Relaxed structures: Pnma La2TiO5(001) on Pnma MoO3(100)

1 cell of La2TiO5(001) on 3 of MoO3(100), with [010] along [001]; the film is strained by +0.6% and −0.5% in the plane and +0.0% along its normal. The learned potential PET-MAD placed the film on the substrate, for up to three pairs of terminations. DFT then relaxed up to 6 Å on each side of the interface, with the rest of the substrate held and the rest of the film rigid, and the same atoms of each slab alone.

The interface (16 La, 18 Mo, 94 O and 8 Ti atoms), relaxed in r2SCAN+rVV10:
136
Lattice="0 3.9015 0 -11.0606 0 0 0 0 57.6" pbc="T T F"
O -10.141 0.112 7.107
O -6.455 0.112 7.107
O -2.768 0.112 7.107
Mo -10.141 0.282 8.764
Mo -6.454 0.282 8.764
Mo -2.768 0.282 8.764
O -10.143 2.015 8.98
O -6.456 2.015 8.98
O -2.769 2.015 8.98
O -8.299 3.886 9.305
O -4.612 3.886 9.305
O -0.925 3.886 9.305
O -10.143 0.001 11.142
O -6.456 0.001 11.142
O -2.77 0.001 11.142
O -8.3 1.88 11.442
O -4.614 1.88 11.442
O -0.927 1.88 11.442
Mo -8.297 3.609 11.669
Mo -4.61 3.609 11.669
Mo -0.923 3.609 11.669
O -8.296 3.767 13.334
O -4.609 3.767 13.334
O -0.922 3.767 13.334
O -10.139 1.817 13.929
O -6.452 1.817 13.929
O -2.765 1.817 13.929
Mo -10.139 1.651 15.595
Mo -6.452 1.651 15.595
Mo -2.765 1.651 15.595
O -10.139 3.819 15.818
O -6.452 3.819 15.818
O -2.765 3.819 15.818
O -8.296 1.95 16.126
O -4.609 1.95 16.126
O -0.922 1.95 16.126
O -10.139 1.951 17.946
O -6.452 1.951 17.946
O -2.765 1.951 17.946
O -8.296 0.082 18.254
O -4.609 0.082 18.254
O -0.922 0.082 18.254
Mo -8.296 2.25 18.477
Mo -4.609 2.25 18.477
Mo -0.922 2.25 18.477
O -8.296 2.085 20.143
O -4.609 2.085 20.143
O -0.922 2.085 20.143
O -10.139 0.134 20.737
O -6.452 0.134 20.737
O -2.765 0.134 20.737
Mo -10.126 0.301 22.398
Mo -6.47 0.302 22.399
Mo -2.764 0.312 22.398
O -10.126 2.033 22.627
O -6.47 2.035 22.622
O -2.769 2.04 22.603
O -4.625 0.018 22.931
O -0.909 0.016 22.924
O -8.299 0.009 22.959
O -2.778 3.882 24.662
O -10.12 3.891 24.817
O -6.466 3.892 24.78
O -4.617 1.878 25.047
O -0.922 1.88 25.043
O -8.289 1.909 25.197
Mo -4.61 3.624 25.225
Mo -0.929 3.633 25.243
Mo -8.293 3.667 25.392
O -4.5 3.801 26.903
O -1.097 3.794 26.901
O -8.258 3.813 27.078
O -1.511 1.889 28.82
La -2.866 3.844 29.019
O -7.652 1.896 29.246
Ti -7.921 3.824 29.546
O -4.208 1.894 29.552
O -9.54 3.836 30.215
La -0.022 1.888 30.613
O -1.359 3.839 30.897
O -6.94 3.842 31.073
La -5.487 1.891 31.386
O -4.121 3.844 32.045
O -1.908 1.887 32.514
Ti -2.377 3.848 32.479
O -9.907 1.891 32.753
La -8.515 3.84 33.161
O -6.974 1.891 33.477
O -1.963 3.838 34.28
La -0.433 1.889 34.595
O -10.093 3.851 35.051
Ti -6.628 1.865 35.346
O -7.124 3.842 35.306
O -4.928 1.937 35.86
La -3.417 3.849 36.325
O -2.058 1.886 36.481
O -7.588 1.887 36.981
La -8.947 3.85 37.136
O -10.458 1.938 37.603
Ti -1.097 1.862 38.117
O -1.591 3.841 38.159
O -4.558 3.844 38.411
La -5.961 1.889 38.864
O -7.491 3.838 39.179
O -1.437 1.885 39.969
La -2.966 3.833 40.28
O -4.367 1.876 40.737
O -7.334 1.885 40.989
Ti -7.834 3.83 41.029
O -9.537 3.783 41.531
La -11.046 1.873 42.015
O -1.347 3.835 42.17
O -6.88 3.837 42.67
La -5.517 1.874 42.822
O -4.008 3.782 43.303
O -1.809 1.883 43.847
Ti -2.305 3.84 43.806
O -9.901 1.883 44.102
La -8.497 3.833 44.558
O -6.969 1.886 44.872
O -1.937 3.833 45.66
La -0.396 1.885 45.979
O -10.059 3.832 46.395
O -7.052 3.838 46.646
Ti -6.552 1.857 46.66
O -4.795 1.871 46.934
La -3.545 3.826 47.728
O -2.029 1.877 48.043
O -7.472 1.883 48.334
La -8.85 3.832 48.551
O -10.438 1.878 48.75
Ti -0.967 1.858 49.468
O -4.73 3.818 49.59
O -1.135 3.849 49.911
La -6.142 1.896 50.243
O -7.464 3.827 50.465

The strained slab of Pnma La2TiO5(001) alone (16 La, 40 O and 8 Ti atoms), relaxed in r2SCAN+rVV10:
64
Lattice="0 3.9015 0 -11.0606 0 0 0 0 35.84" pbc="T T F"
O -1.515 1.908 7.06
La -2.856 3.852 7.303
O -7.841 1.911 7.569
O -4.258 1.906 7.892
Ti -8.005 3.849 8.008
O -9.583 3.855 8.761
La -0.112 1.904 8.951
O -1.464 3.855 9.186
O -6.939 3.855 9.435
La -5.446 1.904 9.775
O -4.171 3.854 10.498
O -1.94 1.904 10.839
Ti -2.414 3.85 10.835
O -9.976 1.907 11.11
La -8.576 3.856 11.51
O -7.02 1.906 11.82
O -2.002 3.854 12.625
La -0.472 1.905 12.939
O -10.132 3.866 13.396
Ti -6.668 1.881 13.691
O -7.163 3.857 13.651
O -4.968 1.953 14.204
La -3.456 3.865 14.669
O -2.097 1.902 14.826
O -7.628 1.903 15.326
La -8.986 3.865 15.481
O -10.497 1.954 15.947
Ti -1.136 1.878 16.461
O -1.631 3.857 16.503
O -4.597 3.859 16.756
La -6 1.904 17.209
O -7.531 3.854 17.524
O -1.476 1.901 18.313
La -3.005 3.849 18.625
O -4.407 1.892 19.082
O -7.374 1.901 19.333
Ti -7.873 3.846 19.374
O -9.576 3.799 19.875
La -0.025 1.889 20.359
O -1.387 3.85 20.514
O -6.919 3.853 21.014
La -5.556 1.89 21.166
O -4.047 3.797 21.647
O -1.848 1.899 22.192
Ti -2.345 3.855 22.151
O -9.941 1.898 22.447
La -8.536 3.849 22.903
O -7.008 1.902 23.216
O -1.977 3.849 24.004
La -0.435 1.901 24.323
O -10.098 3.847 24.739
Ti -6.592 1.873 25.004
O -7.092 3.853 24.99
O -4.834 1.887 25.279
La -3.584 3.842 26.073
O -2.068 1.893 26.388
O -7.511 1.899 26.679
La -8.889 3.848 26.895
O -10.477 1.894 27.094
Ti -1.006 1.874 27.812
O -4.769 3.834 27.935
O -1.174 3.864 28.255
La -6.182 1.912 28.588
O -7.503 3.842 28.809

The interface (16 La, 18 Mo, 94 O and 8 Ti atoms), relaxed in r2SCAN+rVV10:
136
Lattice="0 3.9015 0 -11.0606 0 0 0 0 60.48" pbc="T T F"
O -10.141 0.112 7.515
O -6.455 0.112 7.515
O -2.768 0.112 7.515
Mo -10.141 0.282 9.172
Mo -6.454 0.282 9.172
Mo -2.768 0.282 9.172
O -10.143 2.015 9.388
O -6.456 2.015 9.388
O -2.769 2.015 9.388
O -8.299 3.886 9.713
O -4.612 3.886 9.713
O -0.925 3.886 9.713
O -10.143 0.001 11.55
O -6.456 0.001 11.55
O -2.77 0.001 11.55
O -8.3 1.88 11.85
O -4.614 1.88 11.85
O -0.927 1.88 11.85
Mo -8.297 3.609 12.077
Mo -4.61 3.609 12.077
Mo -0.923 3.609 12.077
O -8.296 3.767 13.742
O -4.609 3.767 13.742
O -0.922 3.767 13.742
O -10.139 1.817 14.337
O -6.452 1.817 14.337
O -2.765 1.817 14.337
Mo -10.139 1.651 16.003
Mo -6.452 1.651 16.003
Mo -2.765 1.651 16.003
O -10.139 3.819 16.225
O -6.452 3.819 16.225
O -2.765 3.819 16.225
O -8.296 1.95 16.534
O -4.609 1.95 16.534
O -0.922 1.95 16.534
O -10.139 1.951 18.354
O -6.452 1.951 18.354
O -2.765 1.951 18.354
O -8.296 0.082 18.662
O -4.609 0.082 18.662
O -0.922 0.082 18.662
Mo -8.296 2.25 18.884
Mo -4.609 2.25 18.884
Mo -0.922 2.25 18.884
O -8.296 2.085 20.55
O -4.609 2.085 20.55
O -0.922 2.085 20.55
O -10.139 0.134 21.145
O -6.452 0.134 21.145
O -2.765 0.134 21.145
Mo -10.138 0.306 22.805
Mo -6.464 0.308 22.805
Mo -2.77 0.312 22.805
O -10.147 2.036 23.026
O -6.463 2.038 23.024
O -2.767 2.041 23.014
O -8.306 0.018 23.338
O -4.617 0.023 23.335
O -0.923 0.018 23.355
O -2.768 3.893 25.101
O -10.163 3.891 25.179
O -6.458 3.893 25.162
O -8.31 1.897 25.513
O -4.607 1.896 25.479
O -0.936 1.889 25.502
Mo -0.939 3.639 25.665
Mo -8.304 3.662 25.727
Mo -4.616 3.651 25.663
O -4.53 3.827 27.333
O -8.297 3.796 27.388
O -1.063 3.811 27.353
La -2.723 0.137 29.517
O -3.875 2.086 29.723
O -1.397 0.136 31.151
O -4.299 0.139 31.425
Ti -4.617 2.091 31.504
O -6.351 2.092 31.962
La -7.817 0.141 32.539
O -9.113 2.091 32.688
O -3.644 2.09 33.081
La -2.161 0.14 33.263
O -0.861 2.091 34.016
Ti -10.158 2.091 34.246
O -9.674 0.14 34.314
O -6.664 0.144 34.523
La -5.21 2.092 34.992
O -3.738 0.143 35.317
O -9.75 2.091 36.09
La -8.22 0.142 36.404
O -6.819 2.103 36.861
O -3.85 2.094 37.116
Ti -3.354 0.118 37.156
O -1.654 0.19 37.67
La -0.142 2.102 38.134
O -9.845 0.139 38.291
O -4.314 0.14 38.791
La -5.673 2.103 38.946
O -7.184 0.191 39.412
Ti -8.883 0.115 39.926
O -9.378 2.094 39.968
O -1.284 2.096 40.221
La -2.687 0.141 40.674
O -4.217 2.091 40.989
O -9.224 0.138 41.778
La -10.752 2.086 42.09
O -1.093 0.129 42.547
O -4.06 0.138 42.798
Ti -4.56 2.083 42.839
O -6.263 2.036 43.34
La -7.772 0.126 43.824
O -9.134 2.087 43.979
O -3.606 2.09 44.479
La -2.243 0.127 44.632
O -0.734 2.034 45.112
Ti -10.092 2.092 45.616
O -9.595 0.136 45.657
O -6.627 0.135 45.912
La -5.223 2.086 46.368
O -3.695 0.139 46.681
O -9.698 2.086 47.452
La -8.222 0.137 47.777
O -6.76 2.086 48.275
Ti -3.287 0.127 48.507
O -3.772 2.088 48.458
O -1.516 0.131 48.7
La -0.255 2.084 49.468
O -9.808 0.132 49.698
O -4.32 0.135 50.081
La -5.551 2.087 50.247
O -7.127 0.131 50.816
Ti -8.835 0.124 51.267
O -9.187 2.083 51.377
O -1.047 2.106 51.597
O -9.597 0.131 53.093
La -10.76 2.084 53.159

The strained slab of Pnma La2TiO5(001) alone (16 La, 40 O and 8 Ti atoms), relaxed in r2SCAN+rVV10:
64
Lattice="0 3.9015 0 -11.0606 0 0 0 0 38.4" pbc="T T F"
La -2.813 0.152 7.384
O -3.989 2.103 7.455
O -1.474 0.155 8.936
O -4.361 0.152 9.177
Ti -4.705 2.102 9.295
O -6.425 2.102 9.734
La -7.93 0.151 10.383
O -9.191 2.102 10.487
O -3.73 2.103 10.861
La -2.229 0.152 11.086
O -0.938 2.103 11.821
O -9.734 0.151 12.122
Ti -10.227 2.1 12.065
O -6.726 0.153 12.334
La -5.282 2.103 12.816
O -3.799 0.153 13.12
O -9.826 2.1 13.902
La -8.296 0.151 14.217
O -6.895 2.113 14.673
O -3.926 2.104 14.929
Ti -3.43 0.128 14.968
O -1.73 0.199 15.482
La -0.219 2.112 15.947
O -9.921 0.148 16.104
O -4.39 0.15 16.604
La -5.749 2.112 16.759
O -7.26 0.201 17.225
Ti -8.959 0.124 17.739
O -9.454 2.104 17.781
O -1.36 2.106 18.034
La -2.763 0.151 18.487
O -4.293 2.1 18.802
O -9.3 0.148 19.591
La -10.829 2.096 19.903
O -1.169 0.139 20.36
O -4.136 0.148 20.611
Ti -4.636 2.092 20.652
O -6.339 2.045 21.153
La -7.848 0.136 21.637
O -9.21 2.097 21.792
O -3.682 2.099 22.292
La -2.319 0.136 22.444
O -0.81 2.044 22.925
Ti -10.168 2.102 23.429
O -9.671 0.145 23.469
O -6.703 0.145 23.725
La -5.299 2.096 24.18
O -3.771 0.148 24.494
O -9.774 2.095 25.265
La -8.298 0.147 25.59
O -6.836 2.095 26.088
Ti -3.363 0.136 26.32
O -3.849 2.098 26.27
O -1.592 0.141 26.513
La -0.331 2.094 27.281
O -9.884 0.141 27.511
O -4.396 0.145 27.893
La -5.627 2.097 28.06
O -7.203 0.14 28.628
Ti -8.912 0.134 29.08
O -9.263 2.092 29.19
O -1.123 2.115 29.41
O -9.673 0.141 30.906
La -10.836 2.093 30.972

The interface (16 La, 18 Mo, 94 O and 8 Ti atoms), relaxed in r2SCAN+rVV10:
136
Lattice="0 3.9015 0 -11.0606 0 0 0 0 60.48" pbc="T T F"
O -10.141 0.112 7.199
O -6.455 0.112 7.199
O -2.768 0.112 7.199
Mo -10.141 0.282 8.856
Mo -6.454 0.282 8.856
Mo -2.768 0.282 8.856
O -10.143 2.015 9.072
O -6.456 2.015 9.072
O -2.769 2.015 9.072
O -8.299 3.886 9.397
O -4.612 3.886 9.397
O -0.925 3.886 9.397
O -10.143 0.001 11.234
O -6.456 0.001 11.234
O -2.77 0.001 11.234
O -8.3 1.88 11.533
O -4.614 1.88 11.533
O -0.927 1.88 11.533
Mo -8.297 3.609 11.761
Mo -4.61 3.609 11.761
Mo -0.923 3.609 11.761
O -8.296 3.767 13.426
O -4.609 3.767 13.426
O -0.922 3.767 13.426
O -10.139 1.817 14.021
O -6.452 1.817 14.021
O -2.765 1.817 14.021
Mo -10.139 1.651 15.687
Mo -6.452 1.651 15.687
Mo -2.765 1.651 15.687
O -10.139 3.819 15.909
O -6.452 3.819 15.909
O -2.765 3.819 15.909
O -8.296 1.95 16.217
O -4.609 1.95 16.217
O -0.922 1.95 16.217
O -10.139 1.951 18.038
O -6.452 1.951 18.038
O -2.765 1.951 18.038
O -8.296 0.082 18.346
O -4.609 0.082 18.346
O -0.922 0.082 18.346
Mo -8.296 2.25 18.568
Mo -4.609 2.25 18.568
Mo -0.922 2.25 18.568
O -8.296 2.085 20.234
O -4.609 2.085 20.234
O -0.922 2.085 20.234
O -10.139 0.134 20.829
O -6.452 0.134 20.829
O -2.765 0.134 20.829
Mo -10.13 0.313 22.49
Mo -6.434 0.304 22.491
Mo -2.764 0.302 22.491
O -10.125 2.041 22.695
O -6.437 2.035 22.711
O -2.757 2.033 22.712
O -8.277 0.017 23.033
O -4.597 0.013 23.029
O -0.916 0.018 23.03
O -10.116 3.882 24.761
O -6.455 3.884 24.864
O -2.744 3.884 24.885
O -8.287 1.894 25.189
O -4.602 1.897 25.209
O -0.903 1.895 25.175
Mo -8.291 3.652 25.348
Mo -4.597 3.669 25.426
Mo -0.894 3.657 25.352
O -8.434 3.816 27.04
O -0.684 3.816 27.022
O -4.614 3.793 27.09
La -10.088 3.882 29.192
O -0.49 1.929 29.411
O -9.279 1.931 30.338
Ti -0.475 1.931 31.3
O -0.083 3.881 31.29
O -2.14 1.931 31.967
La -3.709 3.883 32.3
O -4.999 1.932 32.379
O -10.565 1.93 32.953
La -9.246 3.881 33.043
O -7.803 1.93 33.609
Ti -6.047 1.931 33.95
O -5.55 3.884 34.015
O -2.581 3.881 34.295
La -1.169 1.932 34.709
O -10.654 3.881 35.017
O -5.695 1.934 35.817
La -4.165 3.883 36.132
O -2.764 1.921 36.588
O -10.856 1.93 36.843
Ti -10.36 0.005 36.883
O -8.66 3.835 37.397
La -7.148 1.923 37.861
O -5.79 3.886 38.018
O -0.259 3.885 38.518
La -1.618 1.922 38.673
O -3.129 3.834 39.14
Ti -4.828 0.009 39.654
O -5.323 1.931 39.696
O -8.289 1.928 39.948
La -9.692 3.883 40.401
O -0.163 1.934 40.716
O -5.169 3.886 41.506
La -6.698 1.938 41.817
O -8.099 3.896 42.274
O -0.005 3.887 42.526
Ti -0.505 1.942 42.566
O -2.208 1.989 43.068
La -3.717 3.899 43.551
O -5.079 1.937 43.706
O -10.612 1.935 44.207
La -9.249 3.898 44.359
O -7.74 1.99 44.84
Ti -6.037 1.932 45.343
O -5.541 3.889 45.384
O -2.572 3.889 45.639
La -1.168 1.938 46.095
O -10.701 3.886 46.409
O -5.723 1.939 47.207
La -4.153 3.888 47.549
O -2.735 1.939 47.938
O -10.871 1.935 48.2
Ti -10.356 3.896 48.27
O -8.611 3.892 48.58
La -7.136 1.939 49.129
O -5.875 3.892 49.303
O -0.337 3.888 49.839
La -1.611 1.937 49.939
O -3.212 3.892 50.144
O -5.457 1.938 51.025
Ti -4.796 3.893 50.981
O -4.522 3.89 52.74
O -7.242 3.897 52.965
La -6.185 1.942 53.276

The strained slab of Pnma La2TiO5(001) alone (16 La, 40 O and 8 Ti atoms), relaxed in r2SCAN+rVV10:
64
Lattice="0 3.9015 0 -11.0606 0 0 0 0 38.4" pbc="T T F"
La -9.948 3.888 7.071
O -8.883 1.938 7.38
O -0.551 1.938 7.527
Ti -0.392 1.938 9.305
O -10.79 3.888 9.284
O -2.01 1.939 10.088
La -3.609 3.891 10.392
O -4.883 1.94 10.47
O -10.411 1.938 10.992
La -9.14 3.888 11.206
O -7.674 1.937 11.701
Ti -5.923 1.938 12.043
O -5.427 3.892 12.108
O -2.465 3.889 12.38
La -1.056 1.939 12.764
O -10.558 3.889 13.109
O -5.57 1.942 13.907
La -4.04 3.891 14.222
O -2.639 1.929 14.678
O -10.731 1.939 14.934
Ti -10.235 0.013 14.973
O -8.535 3.843 15.487
La -7.023 1.931 15.952
O -5.665 3.894 16.109
O -0.134 3.893 16.609
La -1.493 1.931 16.764
O -3.004 3.842 17.23
Ti -4.703 0.017 17.744
O -5.198 1.939 17.786
O -8.164 1.937 18.039
La -9.568 3.892 18.492
O -0.038 1.942 18.807
O -5.044 3.895 19.596
La -6.573 1.947 19.908
O -7.974 0.003 20.365
O -10.941 3.895 20.616
Ti -0.38 1.95 20.657
O -2.083 1.997 21.158
La -3.592 0.006 21.642
O -4.954 1.946 21.797
O -10.487 1.943 22.297
La -9.124 0.005 22.449
O -7.615 1.999 22.93
Ti -5.912 1.941 23.434
O -5.416 3.897 23.474
O -2.448 3.898 23.73
La -1.043 1.947 24.185
O -10.576 3.894 24.499
O -5.598 1.947 25.298
La -4.029 3.897 25.64
O -2.61 1.948 26.028
O -10.746 1.944 26.29
Ti -10.232 0.003 26.36
O -8.486 3.9 26.67
La -7.011 1.947 27.22
O -5.75 3.9 27.394
O -0.212 3.897 27.929
La -1.486 1.945 28.029
O -3.087 3.9 28.235
Ti -4.671 0 29.072
O -5.332 1.947 29.116
O -4.397 3.898 30.831
O -7.117 0.004 31.055
La -6.06 1.95 31.366
